Relaxed structures: amorphous As39Sb20Se41

A learned potential made each cell by melting and quenching, and set its density. DFT then relaxed only the atoms.

A cell of the glass (As32Sb16Se33), relaxed in r2SCAN-D3:
81
Lattice="13.4234 0 0 0 13.4234 0 0 0 13.4234" pbc="T T T"
Se 3.534 11.53 0.403
Se 3.518 1.962 0.522
Sb 2.991 7.995 0.744
Sb 5.414 9.76 0.916
As 11.273 13.387 0.867
As 12.751 1.961 1.083
Se 7.162 6.976 1.122
Sb 5.498 5.004 1.486
As 9.338 1.1 1.916
As 1.465 4.516 2.165
Se 13.005 5.887 2.358
As 10.158 8.47 2.374
Se 12.031 11.687 2.4
As 8.624 10.457 2.461
As 10.161 3.361 2.586
As 3.322 6.157 2.771
Se 1.53 0.153 3.126
Se 6.337 2.104 3.242
As 8.393 7.028 3.217
As 7.836 4.05 3.327
Se 2.247 9.923 3.498
As 7.235 9.192 4.113
As 10.28 11.466 4.059
Se 5.901 11.74 4.269
Sb 3.82 0.586 4.445
Sb 0.768 3.172 4.42
As 1.201 8.08 4.616
As 10.906 9.128 4.642
Sb 0.872 11.794 4.888
As 10.743 3.033 4.999
Se 3.294 6.901 5.039
As 7.672 1.219 5.078
As 11.434 5.46 5.116
Se 3.013 2.889 5.611
As 8.417 3.517 5.702
Se 8.817 9.262 5.907
As 4.592 10.573 5.855
Se 0.192 5.128 6.094
As 3.009 12.415 6.409
Se 13.187 0.664 6.561
As 5.869 0.884 6.739
Se 5.844 5.222 6.767
Se 10.316 6.392 7.088
As 0.598 8.303 7.143
Se 12.485 10.22 7.403
As 7.253 12.596 7.843
Se 5.88 10.64 7.947
Sb 11.168 12.977 7.907
As 1.697 0.999 8.082
As 11.62 3.279 8.089
Se 2.585 9.075 8.131
As 4.053 5.226 8.396
Sb 7.317 6.687 8.379
Se 9.838 1.767 8.596
As 6.476 2.459 8.594
As 10.831 5.392 9.258
Se 4.299 2.997 9.412
As 13.404 2.179 9.546
Sb 11.35 8.981 9.492
Se 1.413 12.496 9.532
Se 9.492 10.877 9.744
Se 8.551 4.958 9.919
As 6.889 0.413 10.037
Se 5.275 6.589 9.984
Se 0.558 6.469 10.178
Sb 12.537 13.181 10.472
Sb 1.935 8.551 10.642
Se 4.667 13.197 10.659
As 13.15 10.063 11.161
Se 1.16 3.174 11.381
Se 6.512 9.681 11.913
Sb 11.323 2.726 12.317
Sb 8.889 10.646 12.322
Se 10.086 8.316 12.374
Se 10.916 5.26 12.674
Sb 1.315 1.011 12.92
Sb 13.29 6.279 12.929
Se 3.874 5.81 13.031
Se 8.907 1.98 13.145
Sb 5.128 0.028 13.196
As 12.313 8.879 13.182

A cell of the glass (As30Sb16Se32), relaxed in r2SCAN-D3:
78
Lattice="13.2649 0 0 0 13.2649 0 0 0 13.2649" pbc="T T T"
As 12.774 1.047 0.428
Se 3.592 9.908 0.389
Se 5.619 6.48 0.82
Sb 8.141 7.028 0.788
Sb 5.691 11.419 0.819
As 11.57 10.77 1.137
Se 7.003 1.156 1.155
As 1.491 13.06 1.221
As 7.835 9.718 1.548
As 11.011 13.109 1.745
Se 3.902 2.798 1.823
Se 12.282 5.121 1.948
As 1.354 5.756 1.909
Se 0.718 8.09 2.281
Se 10.028 2.814 2.405
As 11.675 7.42 2.38
As 2.554 1.211 3.018
Se 8.13 6.025 3.146
Sb 7.623 2.607 3.24
Se 5.028 11.901 3.31
As 0.632 2.698 3.473
As 11.103 10.304 3.53
As 8.647 10.359 3.782
As 12.219 12.539 3.798
Sb 4.328 4.354 3.884
Sb 3.666 9.79 3.938
As 1.686 4.797 4.213
As 11.479 7.46 4.885
Sb 8.79 7.832 4.856
Se 7.874 0.772 5.049
Se 11.274 5.081 5.345
As 11.402 1.003 5.393
Se 0.445 1.644 5.624
As 2.015 11.296 5.572
Se 4.331 2.544 5.79
As 5.356 9.148 5.871
Se 7.499 4.571 6.286
As 4.495 6.876 6.315
Se 2.099 7.297 6.323
Se 3.644 12.511 6.581
Sb 6.715 2.162 6.918
Sb 9.681 5.64 7.299
As 11.428 12.613 7.304
As 2.099 9.454 7.36
Sb 8.427 9.594 7.643
Se 7.334 11.949 7.933
As 4.407 9.945 8.057
Se 1.023 3.783 8.183
Se 0.304 12.995 8.375
As 12.762 7.155 8.533
As 4.651 7.502 8.691
Se 10.164 0.756 8.812
As 7.104 7.463 8.789
Sb 3.009 2.292 8.905
Se 4.788 4.205 9.11
Se 10.633 4.186 9.196
As 0.25 9.435 9.194
Sb 1.473 5.83 9.747
Se 10.031 9.976 9.664
Sb 12.53 1.375 10.142
Sb 8.549 12.083 10.242
Sb 11.189 6.347 10.613
Se 3.046 12.265 10.595
As 7.54 4.085 10.661
Se 7.359 1.712 10.882
As 7.16 8.029 11.168
As 3.525 9.984 11.209
Se 1.237 8.916 11.296
Se 6.461 10.32 11.275
Se 2.07 2.378 11.402
As 5.218 4.455 11.49
Se 13.179 5.215 11.763
As 4.968 6.902 11.774
Se 12.46 12.738 11.9
Sb 3.37 0.495 12.67
Se 8.889 4.428 12.691
Sb 9.161 1.855 13.219
Se 9.532 10.293 13.223

A cell of the glass (As32Sb16Se33), relaxed in r2SCAN-D3:
81
Lattice="13.4234 0 0 0 13.4234 0 0 0 13.4234" pbc="T T T"
As 3.649 1.529 0.025
As 10.82 5.315 0.312
Sb 11.056 12.833 0.456
As 1.691 7.975 0.64
Se 3.642 3.845 0.715
Se 4.11 8.155 0.723
Se 9.034 0.831 1.049
Se 8.705 4.498 1.438
As 1.605 11.681 1.704
Se 10.956 7.148 1.878
Se 3.926 12.206 2.16
As 1.142 1.693 2.378
As 11.737 11.978 2.941
Se 2.172 5.757 3.007
Sb 1.354 9.366 2.994
Se 12.896 3.32 3.075
Se 5.874 5.553 3.099
Sb 8.094 12.79 3.083
Sb 4.223 9.014 3.193
As 9.429 5.851 3.288
As 7.403 7.369 3.52
As 0.503 12.967 3.526
Se 2.821 2.09 4.07
Se 6.887 1.363 4.154
As 4.022 6.552 4.364
As 0.375 6.398 4.54
Se 10.282 13.154 4.451
Sb 4.126 13.297 4.541
Sb 8.759 2.896 5.236
As 0.382 4.007 5.193
As 6.741 10.982 5.32
Se 8.813 9.895 5.664
Se 2.693 11.568 5.913
Se 12.99 0.774 6.009
As 11.527 4.143 6.067
Se 6.748 4.248 6.248
Sb 7.877 7.47 6.19
Se 12.495 10.373 6.166
As 1.749 7.425 6.359
Se 5.507 8.339 6.788
Se 6.705 12.61 7.073
Se 11.666 6.059 7.404
As 9.45 1.56 7.55
As 13.339 8.621 7.498
Sb 1.418 13.141 7.548
Se 3.054 1.771 7.618
As 11.853 2.194 7.606
Sb 1.02 5.534 8.167
Sb 11.116 11.33 8.24
Se 3.848 5.274 8.473
Sb 6.72 3.772 8.796
As 1.546 10.003 8.803
As 5.003 7.308 8.974
Se 10.161 9.028 9.016
As 9.393 3.555 9.059
As 6.201 11.381 9.092
As 7.189 6.284 9.565
As 4.235 1.336 9.676
As 3.927 12.262 9.73
As 13.317 11.457 10.005
Se 12.884 3.792 10.317
As 0.143 7.104 10.251
As 7.296 13.218 10.326
As 2.228 8.339 10.5
Se 9.495 12.346 10.777
Sb 11.779 1.537 10.928
Se 9.357 2.517 11.238
As 2.433 1.91 11.264
Sb 9.609 9.749 11.444
Sb 3.114 4.497 11.664
Se 6.354 5.456 11.689
Se 7.096 9.184 11.653
Se 9.913 6.515 11.85
Se 12.765 10.081 11.939
Se 4.242 11.96 12.086
Sb 0.365 5.312 12.241
As 1.682 9.837 12.405
As 6.481 12.788 12.63
Se 5.977 1.72 12.918
Sb 7.694 7.09 13.165
Se 12.546 1.486 13.4

A cell of the glass (As30Sb16Se32), relaxed in r2SCAN-D3:
78
Lattice="13.2649 0 0 0 13.2649 0 0 0 13.2649" pbc="T T T"
Se 8.205 1.316 0.017
As 1.431 8.737 0.015
As 6.661 5.123 0.206
Sb 2.277 2.056 0.354
Se 12.549 5.577 0.582
As 5.161 7.072 0.552
As 10.489 1.462 0.889
Sb 8.045 11.012 0.95
Se 8.062 8.424 1.201
Sb 3.104 11.629 1.277
As 5.532 3.326 1.422
Se 8.653 5.047 1.629
As 10.499 11.032 2.065
Se 0.689 9.357 2.215
Se 1.713 0.577 2.301
As 11.734 6.807 2.513
As 7.687 3.064 2.704
Se 10.295 0.094 2.796
Se 4.747 7.139 2.895
As 0.768 7.119 3.34
Sb 4.444 4.633 3.517
As 11.168 4.72 3.746
Sb 7.895 8.47 3.794
Se 6.184 10.509 3.94
As 5.92 0.766 4.173
Se 10.103 9.92 4.156
As 6.869 4.392 4.626
Se 0.116 4.159 4.779
As 7.457 12.293 4.934
As 0.043 10.865 5.072
Se 0.052 0.105 5.178
As 2.564 10.694 5.2
Sb 3.587 0.189 5.369
Se 9.952 5.761 5.526
As 0.316 8.033 5.561
As 2.761 8.121 5.847
Se 10.507 2.205 5.906
As 6.182 2.46 5.995
Sb 2.807 3.061 6.186
Sb 10.982 12.969 6.206
As 0.39 4.852 7.082
Se 6.495 7.733 7.094
As 3.696 5.448 7.253
Sb 11.616 6.624 7.332
As 6.787 11.841 7.273
Sb 8.449 2.492 7.444
As 6.164 5.366 7.502
As 12.931 10.401 7.555
As 2.067 11.07 7.64
Se 4.746 13.018 7.649
Se 3.09 8.932 8.086
As 13.079 2.697 8.178
Se 8.35 0.054 8.373
Se 2.102 1.957 8.435
Se 12.131 12.478 8.528
Sb 8.519 7.509 8.726
Se 9.546 9.881 8.723
Se 10.516 5.201 9.51
As 3.507 4.78 9.636
As 5.92 5.196 10.027
Se 6.518 2.858 10.234
Se 0.462 6.757 10.293
As 7.873 10.501 10.376
Se 10.566 1.82 10.484
Sb 12.488 3.854 10.55
Se 2.047 11.418 10.656
Sb 3.022 7.113 10.863
Se 7.192 8.232 10.874
As 4.371 11.898 11.079
Sb 8.634 3.357 11.705
Se 0.664 1.303 11.752
Sb 11.635 0 12.112
Se 9.555 10.835 12.08
Sb 12.393 7.705 12.335
Se 4.887 10.265 12.645
As 1.066 11.133 12.823
Se 4.235 0.246 12.986
Se 3.371 5.617 13.021

A cell of the glass (As32Sb16Se34), relaxed in r2SCAN-D3:
82
Lattice="13.4828 0 0 0 13.4828 0 0 0 13.4828" pbc="T T T"
Se 8.156 5.374 0.352
Sb 12.572 10.685 0.41
Se 9.523 0.211 0.48
Se 3.05 2.318 0.72
As 10.086 2.542 0.844
Se 11.516 5.777 0.823
As 6.339 8.465 0.861
Sb 4.144 4.569 1.431
As 5.513 10.718 1.416
Se 2.092 11.75 1.538
Se 12.012 2.184 2.267
Se 9.429 8.459 2.413
Sb 12.94 4.619 2.678
Se 5.519 7.089 2.684
Se 7.283 11.577 2.785
Se 5.936 3.402 2.869
Sb 7.582 5.427 2.924
Sb 3.376 9.955 2.893
Sb 1.697 0.278 3.146
Se 0.71 7.305 3.908
Sb 11.35 9.374 3.948
As 7.815 9.507 3.912
Se 4.134 0.344 3.984
Se 11.145 5.313 4.402
Se 1.731 3.235 4.704
Se 8.813 2.717 4.867
Sb 4.415 11.514 5.048
Se 0.495 12.428 5.051
Sb 2.624 5.765 5.244
As 12.294 7.23 5.372
Sb 8.403 0.207 5.453
Se 9.467 10.174 5.554
Sb 11.317 2.398 6.018
Se 3.809 8.402 6.102
Se 8.509 6.412 6.248
As 2.241 11.793 6.604
Se 5.019 4.954 6.823
As 1.649 9.344 6.812
Sb 2.48 2.086 6.862
Se 10.404 0.147 7.065
As 7.094 8.087 7.109
As 6.377 0.272 7.274
Se 1.101 5.797 7.366
Sb 8.202 4.095 7.585
Se 6.739 11.368 7.603
Se 0.087 1.306 7.672
As 4.917 7.026 7.918
Se 10.766 3.923 8.047
Se 11.42 9.837 8.043
As 2.301 4.146 8.643
As 10.686 7.755 8.787
Se 7.499 1.163 9.187
As 2.163 8.981 9.216
As 8.329 8.551 9.257
As 0.349 2.841 9.529
Sb 8.489 11.272 9.546
Se 3.198 11.127 9.692
As 0.923 12.038 9.666
As 5.634 2.498 10.029
Se 8.399 4.909 10.15
As 0.008 9.787 10.253
As 3.954 0.727 10.593
As 6.242 5.805 10.578
As 5.451 9.426 10.89
As 13.108 6.134 11.003
As 1.861 1.955 11.241
Se 11.148 7.5 11.24
As 7.319 7.878 11.393
Se 6.762 11.319 11.574
As 1.339 13.087 11.861
As 10.824 13.199 11.96
Se 10.963 2.952 12.056
Se 3.389 6.843 12.106
Se 10.635 10.796 12.092
As 6.761 2.396 12.231
As 1.122 9.753 12.454
As 12.76 4.387 12.76
As 6.109 4.66 12.889
As 4.234 8.919 13.004
Sb 0.963 7.202 13.129
Sb 4.837 0.737 13.179
As 12.89 13.304 13.32

A cell of the glass (As32Sb16Se33), relaxed in r2SCAN-D3:
81
Lattice="13.4234 0 0 0 13.4234 0 0 0 13.4234" pbc="T T T"
Se 2.13 2.434 0.165
As 12.152 3.638 0.219
As 11.267 10.689 0.567
Sb 2.744 11.615 0.72
Se 6.851 7.257 0.895
Sb 7.606 11.907 1.139
As 0.932 8.176 1.246
As 1.685 5.774 1.306
Se 10.305 12.55 1.643
As 5.087 3.993 1.654
Se 6.369 0.732 1.783
As 7.53 4.184 1.775
Se 3.013 9.296 1.921
Se 10.451 6.465 1.963
As 8.846 8.242 2.012
As 13.179 4.478 2.319
As 1.521 2.734 2.491
Sb 4.584 6.459 2.609
As 0.528 0.434 2.753
As 7.977 2.051 2.955
Se 0.118 8.068 3.498
As 13.343 10.447 3.546
Sb 4.471 2.885 4.03
Se 2.504 13.095 3.954
Sb 10.574 3.863 4.471
Se 6.256 7.116 4.609
As 12.496 0.89 4.698
Se 3.245 5.176 4.761
Sb 5.425 10.619 4.842
Se 8.026 10.515 4.947
Se 6.938 2.977 4.961
As 1.581 11.293 5.202
As 11.713 10.478 5.408
As 9.611 6.083 5.522
Se 5.763 13.154 5.471
Se 11.975 5.659 5.747
As 8.088 12.727 5.936
Se 0.625 2.145 6.022
As 13.004 12.437 6.234
As 4.838 6.223 6.365
As 3.275 8.223 6.542
Se 10.251 2.425 6.697
Se 12.942 8.807 6.713
Se 4.841 9.881 7.249
Se 3.746 2.949 7.595
Sb 8.511 4.888 7.698
Sb 12.415 3.471 7.777
Se 7.613 7.413 7.965
As 9.868 10.34 8.164
Se 1.599 5.736 8.442
Sb 7.806 11.987 8.568
Sb 4.602 0.765 8.716
As 2.539 7.923 8.883
As 0.519 9.453 8.859
As 11.6 11.857 9.085
Sb 9.846 0.514 9.308
Sb 12.044 7.471 9.442
Se 10.307 4.913 9.535
As 2.836 3.966 9.605
Se 6.708 1.956 9.733
As 0.923 0.177 9.791
Se 12.799 1.963 10.131
As 8.109 7.477 10.282
As 10.042 9.106 10.268
As 4.961 5.018 10.48
Se 6.532 9.283 10.679
Se 3.066 0.875 10.84
As 11.466 11.871 11.636
As 9.991 0.409 12.028
Sb 5.607 2.791 11.965
Se 12.677 7.189 12.003
Se 1.433 10.681 12.067
Se 7.955 12.599 12.058
As 0.295 12.804 12.067
Se 3.928 6.281 12.229
Sb 0.963 4.559 12.442
Sb 5.123 8.705 12.741
Se 7.941 3.613 12.881
Sb 10.62 5.744 12.85
Se 5.094 11.606 13.106
Se 9.396 9.295 13.326
